Relaxed structures: P63/mmc Nb2AlC(0001) on Pm-3m TiRu(110)

8 cells of Nb2AlC(0001) on 5 of TiRu(110), with [11-20] along [001]; the film is strained by +1.0% and −1.1% in the plane and +0.2% along its normal. The learned potential PET-MAD placed the film on the substrate, for up to three pairs of terminations. DFT then relaxed up to 6 Å on each side of the interface, with the rest of the substrate held and the rest of the film rigid, and the same atoms of each slab alone.

The interface (16 Al, 16 C, 32 Nb, 30 Ru and 30 Ti atoms), relaxed in r2SCAN+rVV10:
124
Lattice="3.0636 0 0 0 21.663 0 0 0 38.4" pbc="T T F"
Ti 0.006 2.167 6.758
Ti 0.006 6.499 6.758
Ti 0.006 10.832 6.758
Ti 0.006 15.164 6.758
Ti 0.006 19.497 6.758
Ru 1.541 4.33 6.925
Ru 1.541 8.662 6.925
Ru 1.541 12.995 6.925
Ru 1.541 17.328 6.925
Ru 1.541 21.66 6.925
Ti 0.004 -0.001 8.886
Ti 0.004 4.332 8.886
Ti 0.004 8.665 8.886
Ti 0.004 12.997 8.886
Ti 0.004 17.33 8.886
Ru 1.534 2.165 8.953
Ru 1.534 6.498 8.953
Ru 1.534 10.83 8.953
Ru 1.534 15.163 8.953
Ru 1.534 19.496 8.953
Ru 1.533 0 11.123
Ti 3.062 2.166 11.098
Ru 1.533 4.332 11.123
Ti 3.062 6.498 11.098
Ru 1.533 8.665 11.123
Ti 3.062 10.831 11.098
Ru 1.533 12.997 11.123
Ti 3.062 15.164 11.098
Ru 1.533 17.33 11.123
Ti 3.062 19.496 11.098
Ti 0.034 -0.001 13.258
Ru 1.514 2.166 13.268
Ti 3.001 4.328 13.262
Ru 1.451 6.5 13.27
Ti 2.996 8.671 13.266
Ru 1.5 10.827 13.276
Ti 0.022 12.986 13.259
Ru 1.6 15.163 13.256
Ti 0.086 17.332 13.251
Ru 1.606 19.493 13.259
Ti 3.03 2.153 15.444
Ru 1.376 4.346 15.425
Ti 2.882 6.495 15.422
Ru 1.36 8.646 15.435
Ru 1.588 13.008 15.411
Ti 0.148 15.173 15.404
Ru 1.733 17.329 15.409
Ti 0.164 19.482 15.424
Ru 1.625 21.641 15.409
Ti 2.994 10.826 15.466
Ti 0.107 13.037 17.533
Ti 0.213 21.62 17.55
Ru 1.397 2.145 17.583
Ti 2.719 4.308 17.563
Ru 1.158 6.485 17.649
Ti 2.687 8.632 17.584
Ru 1.328 10.833 17.636
Ru 1.863 15.19 17.578
Ti 0.435 17.317 17.584
Ru 1.902 19.468 17.611
Nb 0.726 14.675 19.939
Nb 2.339 1.145 19.959
Nb 0.932 3.87 20.031
Nb 2.489 6.526 19.966
Nb 0.942 9.181 20.007
Nb 2.383 11.878 19.98
Nb 2.2 17.357 20.031
Nb 0.706 20.032 19.955
C 0.834 2.032 21.221
C 2.442 10.125 21.227
C 0.833 12.848 21.194
C 2.267 15.551 21.228
C 0.706 18.277 21.249
C 2.269 20.994 21.193
C 2.442 4.745 21.266
C 0.933 7.428 21.253
Nb 0.778 0.228 22.463
Nb 2.383 2.931 22.477
Nb 0.897 5.644 22.501
Nb 2.441 8.342 22.497
Nb 0.881 11.057 22.483
Nb 2.346 13.746 22.455
Nb 0.744 16.455 22.477
Nb 2.265 19.197 22.477
Al 2.357 1.148 24.726
Al 0.826 3.856 24.726
Al 2.357 6.564 24.726
Al 0.826 9.271 24.726
Al 2.357 11.979 24.726
Al 0.826 14.687 24.726
Al 2.357 17.395 24.726
Al 0.826 20.103 24.726
Nb 0.831 0.239 26.962
Nb 2.362 2.946 26.962
Nb 0.831 5.654 26.962
Nb 2.362 8.362 26.962
Nb 0.831 11.07 26.962
Nb 2.362 13.778 26.962
Nb 0.831 16.486 26.962
Nb 2.362 19.194 26.962
C 0.829 2.04 28.215
C 2.36 4.748 28.215
C 0.829 7.456 28.215
C 2.36 10.164 28.215
C 0.829 12.872 28.215
C 2.36 15.579 28.215
C 0.829 18.287 28.215
C 2.36 20.995 28.215
Nb 2.361 1.133 29.451
Nb 0.83 3.84 29.451
Nb 2.361 6.548 29.451
Nb 0.83 9.256 29.451
Nb 2.361 11.964 29.451
Nb 0.83 14.672 29.451
Nb 2.361 17.38 29.451
Nb 0.83 20.088 29.451
Al 0.836 0.232 31.667
Al 2.367 2.94 31.667
Al 0.836 5.648 31.667
Al 2.367 8.356 31.667
Al 0.836 11.064 31.667
Al 2.367 13.771 31.667
Al 0.836 16.479 31.667
Al 2.367 19.187 31.667

The strained slab of P63/mmc Nb2AlC(0001) alone (16 Al, 16 C and 32 Nb atoms), relaxed in r2SCAN+rVV10:
64
Lattice="3.0636 0 0 0 21.663 0 0 0 25.6" pbc="T T F"
Nb 2.382 1.097 6.962
Nb 0.85 3.805 6.961
Nb 2.382 6.513 6.961
Nb 0.85 9.221 6.962
Nb 2.382 11.929 6.962
Nb 0.85 14.637 6.961
Nb 2.382 17.345 6.962
Nb 0.85 20.052 6.962
C 0.85 1.998 8.147
C 2.382 4.706 8.146
C 0.85 7.414 8.147
C 2.382 10.121 8.147
C 0.85 12.83 8.147
C 2.382 15.537 8.147
C 0.85 18.245 8.147
C 2.382 20.953 8.147
Nb 0.85 0.194 9.406
Nb 2.382 2.902 9.406
Nb 0.85 5.609 9.406
Nb 2.382 8.317 9.406
Nb 0.85 11.025 9.406
Nb 2.382 13.733 9.406
Nb 0.85 16.441 9.406
Nb 2.382 19.149 9.406
Al 2.379 1.118 11.66
Al 0.848 3.826 11.66
Al 2.379 6.534 11.66
Al 0.848 9.241 11.66
Al 2.379 11.949 11.66
Al 0.848 14.657 11.66
Al 2.379 17.365 11.66
Al 0.848 20.073 11.66
Nb 0.853 0.208 13.896
Nb 2.384 2.916 13.896
Nb 0.853 5.624 13.896
Nb 2.384 8.332 13.896
Nb 0.853 11.04 13.896
Nb 2.384 13.748 13.896
Nb 0.853 16.456 13.896
Nb 2.384 19.164 13.896
C 0.851 2.01 15.149
C 2.382 4.718 15.149
C 0.851 7.426 15.149
C 2.382 10.134 15.149
C 0.851 12.841 15.149
C 2.382 15.549 15.149
C 0.851 18.257 15.149
C 2.382 20.965 15.149
Nb 2.383 1.102 16.385
Nb 0.852 3.81 16.385
Nb 2.383 6.518 16.385
Nb 0.852 9.226 16.385
Nb 2.383 11.934 16.385
Nb 0.852 14.642 16.385
Nb 2.383 17.35 16.385
Nb 0.852 20.058 16.385
Al 0.858 0.202 18.601
Al 2.389 2.91 18.601
Al 0.858 5.618 18.601
Al 2.389 8.326 18.601
Al 0.858 11.034 18.601
Al 2.389 13.741 18.601
Al 0.858 16.449 18.601
Al 2.389 19.157 18.601

The interface (16 Al, 16 C, 32 Nb, 30 Ru and 30 Ti atoms), relaxed in r2SCAN+rVV10:
124
Lattice="3.0636 0 0 0 21.663 0 0 0 38.4" pbc="T T F"
Ti 0.006 2.167 6.894
Ti 0.006 6.499 6.894
Ti 0.006 10.832 6.894
Ti 0.006 15.164 6.894
Ti 0.006 19.497 6.894
Ru 1.541 4.33 7.061
Ru 1.541 8.662 7.061
Ru 1.541 12.995 7.061
Ru 1.541 17.328 7.061
Ru 1.541 21.66 7.061
Ti 0.004 -0.001 9.023
Ti 0.004 4.332 9.023
Ti 0.004 8.665 9.023
Ti 0.004 12.997 9.023
Ti 0.004 17.33 9.023
Ru 1.534 2.165 9.089
Ru 1.534 6.498 9.089
Ru 1.534 10.83 9.089
Ru 1.534 15.163 9.089
Ru 1.534 19.496 9.089
Ti 3.062 2.166 11.234
Ti 3.062 6.498 11.234
Ti 3.062 10.831 11.234
Ti 3.062 15.164 11.234
Ti 3.062 19.496 11.234
Ru 1.533 0 11.26
Ru 1.533 4.332 11.26
Ru 1.533 8.665 11.26
Ru 1.533 12.997 11.26
Ru 1.533 17.33 11.26
Ru 1.598 2.16 13.388
Ti 0.068 4.342 13.382
Ru 1.58 6.495 13.408
Ti 0.006 8.645 13.389
Ru 1.492 10.821 13.393
Ti 3.001 13.004 13.382
Ru 1.463 15.162 13.414
Ti 3.01 17.324 13.405
Ru 1.514 19.484 13.418
Ti 0.032 21.639 13.387
Ti 0.151 2.156 15.502
Ru 1.701 4.319 15.546
Ti 2.971 10.814 15.512
Ru 1.382 12.982 15.542
Ru 1.618 -0.001 15.563
Ti 0.12 6.486 15.591
Ru 1.54 8.646 15.581
Ti 2.908 15.145 15.584
Ru 1.394 17.302 15.6
Ti 3.015 19.492 15.6
Ti 0.224 0.058 17.691
Ru 1.832 2.167 17.669
Ti 0.344 4.287 17.678
Ti 3.05 8.685 17.702
Ru 1.346 10.832 17.669
Ti 2.781 12.936 17.656
Ti 2.785 17.309 17.719
Ru 1.454 19.506 17.746
Ru 1.783 6.456 17.782
Ru 1.225 15.082 17.803
Al 0.434 2.225 19.796
Al 2.718 10.521 19.799
Al 2.031 4.75 19.945
Al 0.606 7.197 19.908
Al 1.141 12.968 19.945
Al 2.64 15.541 19.907
Al 2.215 20.64 19.942
Al 1.035 18.142 19.966
Nb 2.273 1.067 22.123
Nb 0.839 9.221 22.108
Nb 0.697 3.783 22.156
Nb 2.281 6.494 22.212
Nb 2.462 11.953 22.166
Nb 0.933 14.643 22.231
Nb 2.446 17.317 22.199
Nb 0.799 20.011 22.209
C 0.758 0.182 23.38
C 2.258 2.87 23.386
C 0.753 5.585 23.425
C 2.364 8.329 23.369
C 0.898 11.012 23.383
C 2.449 13.729 23.445
C 2.351 19.12 23.442
C 0.896 16.434 23.456
Nb 0.752 1.981 24.638
Nb 0.811 7.418 24.643
Nb 2.402 10.112 24.634
Nb 2.293 4.681 24.662
Nb 0.897 12.808 24.669
Nb 2.417 15.525 24.694
Nb 0.838 18.236 24.69
Nb 2.315 20.956 24.652
Al 2.358 1.06 26.902
Al 0.826 3.767 26.902
Al 2.358 6.475 26.902
Al 0.826 9.183 26.902
Al 2.358 11.891 26.902
Al 0.826 14.599 26.902
Al 2.358 17.307 26.902
Al 0.826 20.015 26.902
Nb 0.827 1.969 29.139
Nb 2.359 4.677 29.139
Nb 0.827 7.385 29.139
Nb 2.359 10.093 29.139
Nb 0.827 12.801 29.139
Nb 2.359 15.509 29.139
Nb 0.827 18.216 29.139
Nb 2.359 20.924 29.139
C 0.826 0.168 30.393
C 2.357 2.876 30.393
C 0.826 5.584 30.393
C 2.357 8.292 30.393
C 0.826 11 30.393
C 2.357 13.708 30.393
C 0.826 16.416 30.393
C 2.357 19.123 30.393
Nb 2.357 1.075 31.565
Nb 0.825 3.783 31.565
Nb 2.357 6.491 31.565
Nb 0.825 9.199 31.565
Nb 2.357 11.907 31.565
Nb 0.825 14.615 31.565
Nb 2.357 17.323 31.565
Nb 0.825 20.031 31.565

The strained slab of P63/mmc Nb2AlC(0001) alone (16 Al, 16 C and 32 Nb atoms), relaxed in r2SCAN+rVV10:
64
Lattice="3.0636 0 0 0 21.663 0 0 0 25.6" pbc="T T F"
Al 0.818 1.956 6.996
Al 2.35 4.665 6.995
Al 0.818 7.373 6.996
Al 2.35 10.079 6.996
Al 0.818 12.788 6.995
Al 2.35 15.496 6.996
Al 0.818 18.204 6.995
Al 2.35 20.913 6.996
Nb 2.349 1.034 9.215
Nb 0.817 3.742 9.215
Nb 2.349 6.45 9.215
Nb 0.817 9.158 9.216
Nb 2.349 11.866 9.215
Nb 0.817 14.574 9.215
Nb 2.349 17.282 9.215
Nb 0.817 19.989 9.215
C 0.818 0.131 10.462
C 2.349 2.839 10.462
C 0.818 5.546 10.462
C 2.349 8.254 10.462
C 0.818 10.962 10.462
C 2.349 13.67 10.462
C 0.818 16.378 10.462
C 2.349 19.086 10.462
Nb 0.818 1.937 11.706
Nb 2.349 4.645 11.706
Nb 0.818 7.353 11.706
Nb 2.349 10.061 11.706
Nb 0.818 12.768 11.706
Nb 2.349 15.476 11.706
Nb 0.818 18.184 11.706
Nb 2.349 20.892 11.706
Al 2.349 1.019 13.939
Al 0.817 3.727 13.939
Al 2.349 6.434 13.939
Al 0.817 9.142 13.939
Al 2.349 11.85 13.939
Al 0.817 14.558 13.939
Al 2.349 17.266 13.939
Al 0.817 19.974 13.939
Nb 0.818 1.928 16.176
Nb 2.35 4.636 16.176
Nb 0.818 7.344 16.176
Nb 2.35 10.052 16.176
Nb 0.818 12.76 16.176
Nb 2.35 15.468 16.176
Nb 0.818 18.176 16.176
Nb 2.35 20.884 16.176
C 0.817 0.128 17.43
C 2.349 2.835 17.43
C 0.817 5.543 17.43
C 2.349 8.251 17.43
C 0.817 10.959 17.43
C 2.349 13.667 17.43
C 0.817 16.375 17.43
C 2.349 19.083 17.43
Nb 2.348 1.035 18.602
Nb 0.816 3.742 18.602
Nb 2.348 6.45 18.602
Nb 0.816 9.158 18.602
Nb 2.348 11.866 18.602
Nb 0.816 14.574 18.602
Nb 2.348 17.282 18.602
Nb 0.816 19.99 18.602
